Relaxed structures: amorphous Hf87Mg13 oxynitride with 26% N

A learned potential made each cell by melting and quenching, and DFT then relaxed it at 0 K.

A cell of the glass, with its volume free (Hf32Mg5N16O45), relaxed in r2SCAN+rVV10:
98
Lattice="10.8024 0 0 0 10.8024 0 0 0 10.8024" pbc="T T T"
Hf 9.142 4.271 0.058
Hf 3.965 6.448 0.08
O 5.517 1.972 0.455
O 5.694 7.434 0.521
O 0.079 8.541 0.471
O 7.401 5.266 0.817
N 7.866 0.122 0.876
N 2.661 7.831 0.912
Mg 0.967 1.146 0.984
N 5.062 10.1 1.221
O 2.652 0.162 1.314
O 10.166 5.476 1.343
Hf 6.812 9.103 1.514
N 9.429 2.951 1.638
Hf 0.788 6.919 1.62
O 4.454 5.464 1.763
O 10.354 0.03 1.935
Mg 3.054 4.073 1.873
O 1.519 2.668 2.162
Hf 3.472 9.19 2.245
Hf 5.243 1.093 2.418
Hf 8.655 1.308 2.377
Hf 6.216 6.096 2.416
O 7.769 7.463 2.468
O 1.698 5.342 2.586
Hf 0.054 4.065 2.777
N 4.249 2.753 2.937
O 5.08 7.971 2.993
O 10.533 7.951 3.017
N 6.847 1.731 3.522
O 6.953 9.909 3.535
O 1.965 9.088 3.614
Hf 0.087 9.938 3.657
O 6.359 4.773 3.809
O 4.039 0.038 3.87
Hf 2.529 2.069 3.948
O 9.715 5.286 4.058
Hf 8.958 7.217 4.108
O 9.431 0.977 4.29
N 1.278 0.582 4.707
Hf 5.713 3.173 4.668
N 0.942 3.478 4.721
Hf 5.816 8.64 4.842
Mg 2.807 4.851 4.877
O 9.414 9.179 4.897
Hf 7.566 0.49 5.128
N 7.11 7.186 5.146
O 1.456 6.274 5.174
Hf 2.76 9.998 5.416
N 3.731 2.959 5.488
O 3.966 8.412 5.74
Hf 10.742 1.807 5.854
Hf 10.777 5.046 5.857
O 7.044 2.217 6.089
O 3.891 5.843 6.137
O 9.605 6.752 6.156
N 6.49 10.014 6.292
O 9.57 3.454 6.725
Hf 2.48 7.086 6.684
N 1.374 8.967 6.695
O 6.525 4.807 6.793
Hf 10.062 9.016 6.863
N 10.12 0.246 7.028
Hf 7.717 6.534 6.987
O 3.138 0.293 7.055
Hf 3.188 2.297 7.345
O 1.033 5.624 7.548
N 1.214 2.151 7.583
Hf 7.697 3.487 7.723
Mg 4.875 5.577 7.754
O 8.422 8.286 7.796
O 6.159 7.35 8.234
Hf 6.752 9.391 8.154
Hf 1.276 10.771 8.152
O 3.541 4.08 8.301
O 6.082 2.633 8.723
Mg 10.348 2.151 8.872
N 8.267 5.295 8.858
O 3.034 6.838 8.854
O 10.711 9.1 8.877
O 8.195 10.618 9.012
Hf 1.648 4.741 9.223
O 5.621 10.632 9.313
N 2.588 9.79 9.408
O 3.41 1.836 9.514
O 8.504 2.577 9.523
O 5.388 5.325 9.719
Hf 1.515 8.155 9.791
O 0.098 3.724 9.904
O 0.122 0.642 10.015
Hf 7.061 1.141 10.018
Hf 4.683 3.38 9.976
Hf 7.14 6.563 10.038
Hf 3.87 0.085 10.412
O 1.043 6.213 10.398
Hf 9.57 9.883 10.539
O 7.979 8.402 10.609
O 3.062 4.449 10.767

A cell of the glass, with its volume free (Hf33Mg5N16O47), relaxed in r2SCAN+rVV10:
101
Lattice="10.5894 0 0 0 10.5894 0 0 0 10.5894" pbc="T T T"
O 2.906 6.729 0.08
Hf 4.883 0.768 0.322
O 0.206 6.756 0.308
O 1.945 9.19 0.262
Hf 6.821 6.586 0.624
N 6.81 0.049 0.658
O 10.037 0.224 0.797
Hf 5.641 3.764 0.783
N 10.347 3.275 0.869
Hf 3.876 8.469 0.908
Mg 1.045 1.537 1.345
Hf 8.693 1.967 1.397
Hf 0.063 8.838 1.381
Mg 3.142 5.4 1.523
Hf 9.946 5.23 1.598
O 4.761 2.234 1.743
N 7.376 3.451 1.789
O 5.879 8.091 1.878
N 5.271 5.41 2.05
N 4.174 10.229 2.168
N 8.073 6.238 2.267
O 8.911 9.159 2.478
Hf 6.583 9.98 2.588
O 2.25 2.186 2.734
O 1.631 4.98 2.685
N 3.125 7.501 2.737
O 0.039 7.178 2.882
O 0.991 9.866 2.92
O 8.009 0.862 3.086
O 10.364 1.757 3.117
O 9.76 4.415 3.467
Hf 7.194 4.65 3.455
Hf 5.117 7.066 3.513
Hf 4.033 1.806 3.562
Hf 0.925 3.343 3.76
Hf 8.735 7.487 3.775
Hf 2.876 9.481 3.756
Hf 9.727 0.045 3.944
Hf 1.669 6.61 4.042
O 7.005 8.567 4.21
O 5.791 0.348 4.254
O 5.413 3.126 4.286
Mg 6.998 1.845 4.74
O 4.476 8.512 4.807
O 7.931 3.469 4.924
N 5.833 5.734 4.899
O 3.229 0.496 5.004
O 2.874 3.182 4.987
O 9.668 8.772 5.046
O 8.354 6.037 5.113
N 1.849 8.294 5.31
O 0.573 5.433 5.415
O 3.207 5.982 5.482
O 8.382 0.493 5.591
O 0.49 0.294 5.717
O 0.218 2.825 5.728
Hf 4.542 4.31 5.745
Hf 6.718 9.873 5.933
Mg 1.945 1.694 6.012
Hf 9.347 4.366 5.951
O 6.085 1.423 6.567
Hf 3.508 8.044 6.582
Hf 0.294 8.958 6.588
Mg 4.304 0.718 6.749
Hf 6.879 6.171 6.672
O 7.244 8.215 6.946
Hf 9.825 1.358 7.065
Hf 1.678 5.488 7.147
O 4.901 9.523 7.08
O 6.039 4.228 7.187
N 8.709 3.027 7.495
O 8.627 5.69 7.596
O 3.405 4.352 7.671
O 5.241 6.944 7.667
N 2.914 1.515 7.831
O 0.214 7.223 7.804
O 1.988 9.236 7.892
O 9.667 10.09 7.869
N 2.784 6.86 8.122
Hf 6.853 2.335 8.206
O 7.019 10.514 8.365
N 0.852 4.487 8.649
N 0.463 1.784 8.761
Hf 5.986 8.731 8.754
Hf 1.839 0.314 9.085
Hf 2.398 3.105 9.086
Hf 4.22 5.811 9.208
Hf 9.245 6.861 9.197
Hf 9.763 3.412 9.42
Hf 1.506 7.68 9.491
O 5.469 2.34 9.716
N 8.351 1.844 9.842
N 7.67 7.987 9.811
O 4.334 9.761 9.785
Hf 8.553 10.3 9.809
O 6.13 5.136 9.908
O 10.167 8.789 9.902
O 5.139 7.45 10.184
O 3.557 4.244 10.444
O 8.791 5.284 10.352
O 2.588 1.477 10.557

A cell of the glass, with its volume free (Hf32Mg5N16O45), relaxed in r2SCAN+rVV10:
98
Lattice="10.6329 0 0 0 10.6329 0 0 0 10.6329" pbc="T T T"
O 5.268 1.567 0.007
O 10.223 10.626 0.164
Hf 1.593 6.266 0.349
N 2.296 9.931 0.429
O 2.692 2.372 0.533
O 3.153 4.804 0.833
O 8.28 5.897 0.811
Mg 9.965 3.428 0.9
N 5.749 4.087 0.868
Hf 6.869 2.212 0.999
O 10.616 7.421 0.994
O 5.487 7.402 1.288
Mg 0.429 9.258 1.342
Hf 3.741 8.971 1.537
Hf 7.043 8.758 1.673
N 0.613 4.981 1.892
Hf 4.644 5.666 1.919
N 2.801 7.177 1.996
N 0.551 1.953 2.056
Hf 2.06 3.46 2.135
O 7.699 0.16 2.262
O 8.491 2.82 2.274
Hf 9.49 6.089 2.366
O 5.381 9.822 2.442
O 5.957 2.258 2.914
O 8.094 7.698 2.981
O 10.577 10.142 3.033
Hf 9.373 1.136 3.075
O 6.088 5.302 3.367
O 2.794 9.755 3.359
O 3.396 4.973 3.481
Hf 1.702 6.432 3.607
Hf 1.53 0.715 3.661
O 2.708 2.378 3.719
O 10.441 7.191 3.735
Hf 6.178 0.46 3.793
Hf 7.235 3.64 3.92
O 9.061 4.642 3.96
O 7.797 1.668 4.65
O 1.24 4.701 4.618
N 10.45 1.534 4.93
Hf 8.835 8.03 4.911
O 7.444 9.727 4.955
O 1.845 7.648 5.148
O 4.673 7.881 5.055
Hf 5.651 6.099 5.176
O 4.923 10.455 5.192
Hf 10.388 3.62 5.338
Hf 3.048 3.783 5.297
Hf 3.135 9.137 5.341
O 2.288 0.379 5.631
O 4.669 2.624 5.648
N 6.923 4.466 5.773
N 7.196 7.205 5.952
O 9.947 9.312 6.022
O 9.745 6.632 6.209
Hf 8.353 0.405 6.383
N 4.219 5.134 6.356
Hf 5.937 8.975 6.512
Mg 4.018 1.098 6.581
N 1.579 3.016 6.656
Hf 0.893 1.122 6.92
Hf 8.178 5.629 7.045
Hf 0.538 7.815 7.073
Hf 5.635 3.646 7.229
N 9.655 3.975 7.191
O 2.243 8.877 7.271
O 7.098 1.756 7.376
O 1.576 6.081 7.442
N 4.56 10.173 7.667
N 7.332 9.766 7.845
N 9.697 0.842 7.855
O 5.048 7.592 7.876
Hf 3.683 6.085 8.157
O 4.615 2.225 8.34
O 7.396 4.062 8.314
Hf 0.84 4.362 8.3
O 1.966 0.588 8.637
Hf 8.763 2.559 8.665
O 10.231 8.4 8.743
O 7.737 6.55 8.833
Hf 5.861 0.549 8.907
N 5.163 4.935 8.983
O 2.649 4.394 9.106
Hf 3.16 9.407 9.061
Mg 6.404 8.113 9.282
Hf 8.97 9.952 9.357
O 0.079 2.778 9.659
O 0.09 5.632 9.702
O 2.795 7.378 9.651
O 7.731 1.037 9.936
Hf 4.204 3.385 10.138
Hf 7.015 5.016 10.09
Mg 9.318 7.089 10.063
O 4.952 9.442 10.184
Hf 1.275 1.065 10.528
O 8.238 3.403 10.507
N 7.921 8.697 10.558

A cell of the glass, with its volume free (Hf33Mg4N16O46), relaxed in r2SCAN+rVV10:
99
Lattice="10.8006 0 0 0 10.8006 0 0 0 10.8006" pbc="T T T"
Hf 0.634 8.136 0.177
Hf 5.902 3.492 0.518
O 9.372 7.843 0.471
Hf 7.669 6.518 0.55
O 4.833 9.92 0.677
Mg 3.229 5.686 0.855
O 10.74 3.316 1.017
O 3.934 3.811 1.02
N 7.953 10.719 1.038
N 2.326 9.2 1.111
O 7.751 2.698 1.257
O 1.239 6.31 1.285
O 5.327 1.694 1.41
O 9.101 5.27 1.386
O 1.649 1.439 1.491
O 6.565 4.969 1.865
Hf 8.77 9.069 2.03
O 4.388 6.938 2.093
Hf 3.501 2.105 2.191
N 7.259 7.721 2.237
O 0.068 8.768 2.227
Hf 4.154 9.121 2.404
Hf 6.826 0.976 2.535
Hf 1.286 10.429 2.696
Hf 0.43 2.797 2.852
Hf 8.218 4.032 2.955
N 3.171 0.135 3.211
O 2.254 3.394 3.25
Hf 6.05 6.42 3.232
Hf 1.228 6.936 3.246
N 5.642 10.401 3.532
O 0.03 1.033 3.579
O 2.808 8.064 3.809
N 7.25 2.458 3.878
O 4.461 2.43 3.964
N 10.036 3.931 3.969
O 8.662 9.672 3.954
N 10.353 6.964 4.314
O 2.139 5.613 4.534
N 7.582 5.305 4.559
O 0.934 9.717 4.593
Mg 6.865 9.316 4.689
Hf 4.322 0.511 4.878
N 4.732 5.008 4.933
N 5.665 7.63 4.905
Hf 3.099 3.724 5.121
Hf 3.722 6.844 5.192
Hf 10.054 8.797 5.193
Hf 6.15 3.428 5.29
Hf 9.774 5.346 5.349
Mg 0.645 0.628 5.505
O 2.321 1.728 5.579
Hf 6.946 6.597 6.242
O 3.682 9.593 6.152
O 6.501 10.564 6.346
N 4.785 2.217 6.443
N 8.481 8.024 6.396
O 9.813 10.555 6.546
O 0.394 8.207 6.92
O 7.316 3.077 6.972
O 0.27 5.547 7.025
O 8.578 5.486 7.11
O 2.983 6.87 7.063
O 2.626 3.827 7.202
O 1.629 10.754 7.266
Hf 2.16 8.808 7.532
Hf 2.806 1.756 7.602
Hf 5.064 9.555 7.644
Hf 8.104 9.736 7.579
O 6.005 5.452 7.683
O 6.253 7.966 7.712
Hf 6.271 1.517 7.847
Hf 9.855 7.02 8.024
O 4.383 0.564 8.323
Hf 1.924 5.422 8.322
O 0.767 1.936 8.35
Hf 10.673 0.061 8.462
O 8.617 0.832 8.485
Hf 7.622 4.329 8.625
O 9.466 9 8.836
O 6.574 10.325 8.901
N 3.798 8.64 8.952
Hf 5.191 6.741 9.093
O 1.257 9.504 9.425
N 0.584 6.701 9.462
N 6.628 2.568 9.573
O 8.768 5.972 9.553
O 9.257 3.473 9.693
O 3.495 5.855 9.682
O 1.316 4.165 9.826
O 2.754 1.327 9.922
O 6.377 5.184 10.163
O 6.366 7.734 10.349
Hf 3.228 10.127 10.297
O 10.383 0.804 10.412
Hf 8.46 1.605 10.427
Hf 1.029 2.241 10.374
Hf 10.369 5.04 10.643
Mg 6.57 9.629 10.715

A cell of the glass, with its volume free (Hf32Mg5N16O45), relaxed in r2SCAN+rVV10:
98
Lattice="10.8985 0 0 0 10.8985 0 0 0 10.8985" pbc="T T T"
O 3.736 9.68 0.097
Hf 6.245 2.043 0.224
O 4.193 1.584 0.271
O 4.909 6.56 0.348
O 6.195 8.798 0.34
Hf 3.098 3.507 0.372
Hf 0.016 10.209 0.614
N 1.116 8.194 0.713
O 5.158 3.857 0.806
Hf 7.86 10.078 0.753
Hf 9.608 2.193 0.926
Hf 0.239 6.323 0.985
O 1.65 4.863 1.079
O 1.475 0.696 1.182
Hf 6.571 7.024 1.396
N 7.75 2.811 1.498
O 6.309 0.396 1.606
N 9.328 0.267 1.796
O 9.353 5.992 1.801
Hf 4.956 9.777 1.78
O 7.827 8.54 2.278
N 2.973 3.074 2.492
O 10.279 3.346 2.541
Hf 8.325 4.528 2.566
Hf 1.87 8.523 2.647
Mg 5.052 4.076 2.746
O 6.588 5.456 2.726
O 0.268 9.581 2.665
N 3.273 10.228 2.837
O 1.216 6.637 2.95
Hf 2.374 1.252 3.028
N 5.268 7.991 2.958
Hf 1.962 4.716 3.174
Mg 7.062 1.329 3.284
O 3.785 5.374 3.552
O 5.805 2.715 3.886
O 6.008 10.489 3.93
Hf 10.072 10.749 3.886
N 0.662 1.33 4.208
Hf 7.036 8.685 4.161
O 8.795 1.487 4.307
Hf 10.194 2.851 4.515
O 2.896 8.361 4.55
O 8.76 4.438 4.551
Hf 4.434 6.873 4.662
Hf 4.156 10.109 4.747
O 0.848 4.246 4.833
O 8.645 9.701 4.804
N 3.351 1.127 4.971
O 8.011 7.302 5.448
N 0.371 9.793 5.493
Hf 4.974 2.494 5.666
O 5.476 8.584 5.658
O 5.79 6.009 5.86
Hf 1.539 0.578 6.017
O 2.871 6.454 6.031
O 0.072 6.926 6.014
Hf 7.685 5.127 6.198
Hf 9.632 8.535 6.238
O 6.658 3.495 6.504
Hf 1.823 8.242 6.462
Hf 0.326 5.058 6.607
O 2.991 9.946 6.589
O 3.764 3.713 6.728
O 5.67 1.03 6.778
N 0.846 2.123 7.202
N 9.538 4.267 7.43
Hf 6.513 7.834 7.378
O 8.258 9.01 7.599
Mg 4.566 10.669 7.72
O 8.778 1.274 7.816
Mg 7.015 2.093 7.828
Hf 3.564 5.712 7.812
O 0.161 8.686 7.758
O 7.845 6.227 7.918
O 1.619 4.802 8
Hf 2.572 2.901 8.216
O 3.305 1.01 8.486
N 2.679 7.594 8.522
N 5.55 9.18 8.502
Hf 10.179 2.361 8.557
N 5.29 6.484 8.567
Mg 8.599 10.492 8.849
N 3.729 4.303 9.435
Hf 9.008 5.358 9.386
O 6.582 3.192 9.462
Hf 0.939 8.079 9.462
Hf 4.507 8.095 9.752
O 1.204 10.124 9.79
N 10.608 6.428 9.887
Hf 5.639 4.996 9.991
O 1.815 2.449 10.093
O 7.348 0.545 10.168
O 10.239 1.061 10.209
O 9.622 3.586 10.208
Hf 2.677 0.467 10.357
O 9.318 9.396 10.464
O 7.466 5.811 10.742

A cell of the glass, with its volume free (Hf32Mg5N16O45), relaxed in r2SCAN+rVV10:
98
Lattice="10.6324 0 0 0 10.6324 0 0 0 10.6324" pbc="T T T"
Hf 10.329 3.576 0.228
O 4.577 7.541 0.182
Hf 4.24 3.258 0.27
O 8.489 4.738 0.263
O 0.419 5.419 0.337
Hf 8.629 6.878 0.543
Hf 10.391 9.843 0.6
N 6.18 3.024 0.79
Hf 7.524 1.367 0.886
O 2.296 7.311 1.035
O 4.079 10.046 1.124
O 10.114 7.999 1.244
Hf 5.994 9.185 1.154
N 3.072 4.712 1.397
O 3.33 2.08 1.646
O 7.018 6.188 1.556
N 1.491 9.741 1.732
N 9.254 0.361 1.791
O 0.755 2.714 1.756
O 8.778 2.906 2.132
Hf 7.21 4.258 2.133
Hf 4 6.624 2.063
O 7.755 8.474 2.071
N 6.526 0.257 2.249
Hf 2.785 0.4 2.515
Mg 0.99 7.837 2.467
O 5.303 5.221 2.848
N 5.231 8.067 2.852
Hf 10.273 1.63 3.042
Hf 2.283 3.472 2.96
Hf 6.905 7.06 3.524
Hf 8.035 10.094 3.467
Mg 5.597 1.428 3.569
O 2.647 7.243 3.562
O 8.305 5.354 3.669
O 0.74 4.508 3.827
O 10.561 7.236 4.024
O 4.007 0.016 4.06
N 1.565 1.429 4.062
O 3.926 2.785 4.147
O 6.55 3.205 4.103
Mg 3.896 8.65 4.205
O 9.969 10.262 4.321
Hf 5.021 4.577 4.734
N 7.685 8.537 4.838
O 9.66 2.33 4.873
N 7.079 0.596 4.969
Hf 9.447 4.316 4.956
Hf 1.491 6.168 4.975
O 6.118 6.185 5.201
N 3.195 5.173 5.457
Hf 9.742 8.324 5.492
Hf 3.285 1.36 5.647
Hf 0.256 0.652 5.912
O 4.328 8.798 6.036
Hf 6.717 2.315 6.115
Hf 6.224 9.628 6.069
O 0.163 5.046 6.274
O 8.069 4.11 6.493
N 1.159 7.661 6.454
N 5.061 0.93 6.63
O 5.244 3.774 6.622
Mg 7.257 6.059 6.728
N 2.067 0.046 6.779
N 9.019 7.097 6.931
O 9.606 9.902 6.936
O 2.543 2.795 7.087
Hf 3.534 4.663 7.404
Hf 2.828 8.578 7.369
N 10.566 1.702 7.622
O 6.445 7.815 7.566
Mg 0.626 3.622 7.711
O 3.953 6.762 7.783
O 7.157 10.163 7.789
Hf 0.122 6.491 7.953
N 7.147 2.091 8.155
Hf 8.854 0.838 8.345
O 1.748 5.18 8.338
Hf 8.251 8.449 8.362
Hf 1.907 1.291 8.619
O 6.732 5.403 8.623
Hf 5.423 0.707 8.658
O 9.825 4.521 8.695
Hf 7.969 3.89 8.88
O 3.945 9.663 8.88
Hf 5.457 6.849 9.082
O 1.876 7.691 9.17
O 3.906 1.869 9.389
O 9.587 7.287 9.421
O 4.137 4.873 9.536
O 9.127 9.962 9.627
O 1.232 2.895 9.693
O 1.346 10.431 9.842
O 8.964 2.189 10.013
O 7.131 7.915 10.115
O 6.504 0.087 10.288
Hf 2.217 5.775 10.314
Hf 2.754 9.055 10.612
